Relaxed crystal structures

V2Se (P4/nmm), relaxed in r2SCAN+rVV10:
{"group": "P4/nmm", "origin": 2, "cell": {"a": 3.141, "c": 9.664}, "sites": [["V", "2c", 0.25, 0.25, 0.0715], ["V", "2c", 0.25, 0.25, 0.777], ["Se", "2c", 0.25, 0.25, 0.3446]]}

RbV5Se8 (C2/m), relaxed in r2SCAN+rVV10:
{"group": "C2/m", "cell": {"a": 18.574, "b": 3.687, "c": 8.901, "beta": 104.48}, "sites": [["Rb", "2a", 0, 0, 0], ["V", "2d", 0, 0.5, 0.5], ["V", "4i", 0.1523, 0, 0.4899], ["V", "4i", 0.212, 0, 0.8517], ["Se", "4i", 0.0729, 0, 0.6722], ["Se", "4i", 0.26, 0, 0.3399], ["Se", "4i", 0.3382, 0, 0.0083], ["Se", "4i", 0.4127, 0, 0.6788]]}

V3W3Si2 (R32), relaxed in r2SCAN+rVV10:
{"group": "R32", "cell": {"a": 6.762, "c": 8.273}, "sites": [["V", "9d", 0.252, 0, 0], ["W", "9e", 0.7511, 0, 0.5], ["Si", "6c", 0, 0, 0.2425]]}

V3W3Si2 (Pmm2), relaxed in r2SCAN+rVV10:
{"group": "Pmm2", "cell": {"a": 4.703, "b": 4.895, "c": 4.774}, "sites": [["V", "2e", 0.2501, 0, 0.5], ["V", "1b", 0, 0.5, 0.2496], ["W", "2h", 0.5, 0.2494, -0.0023], ["W", "1b", 0, 0.5, 0.7483], ["Si", "1a", 0, 0, 0.0054], ["Si", "1d", 0.5, 0.5, 0.4913]]}

V3Se4 (C2/m), relaxed in r2SCAN+rVV10:
{"group": "C2/m", "cell": {"a": 13.234, "b": 3.576, "c": 6.315, "beta": 116.77}, "sites": [["V", "2a", 0, 0, 0], ["V", "4i", 0.257, 0, 0.2919], ["Se", "4i", 0.1134, 0, 0.4481], ["Se", "4i", 0.3647, 0, 0.0265]]}

V5Se8 (C2/m), relaxed in r2SCAN+rVV10:
{"group": "C2/m", "cell": {"a": 12.17, "b": 7.251, "c": 8.545, "beta": 136.7}, "sites": [["V", "2a", 0, 0, 0], ["V", "4i", 0.2395, 0, 0.5238], ["V", "4h", 0, 0.2155, 0.5], ["Se", "4i", 0.3059, 0, 0.2939], ["Se", "4i", 0.7791, 0, 0.2127], ["Se", "8j", 0.5408, 0.2518, 0.2498]]}

V5Ge (Cmmm), relaxed in r2SCAN+rVV10:
{"group": "Cmmm", "cell": {"a": 4.123, "b": 12.31, "c": 3.134}, "sites": [["V", "2a", 0, 0, 0], ["V", "4i", 0, 0.3277, 0], ["V", "4j", 0, 0.1609, 0.5], ["Ge", "2c", 0.5, 0, 0.5]]}

V5Ge (P42/mmc), relaxed in r2SCAN+rVV10:
{"group": "P4_2/mmc", "cell": {"a": 4.729, "c": 14.163}, "sites": [["V", "2c", 0, 0.5, 0], ["V", "2e", 0, 0, 0.25], ["V", "4g", 0, 0, 0.0817], ["V", "4k", 0.2548, 0.5, 0.5], ["V", "8p", 0.5, 0.2451, 0.3361], ["Ge", "4i", 0, 0.5, 0.3327]]}
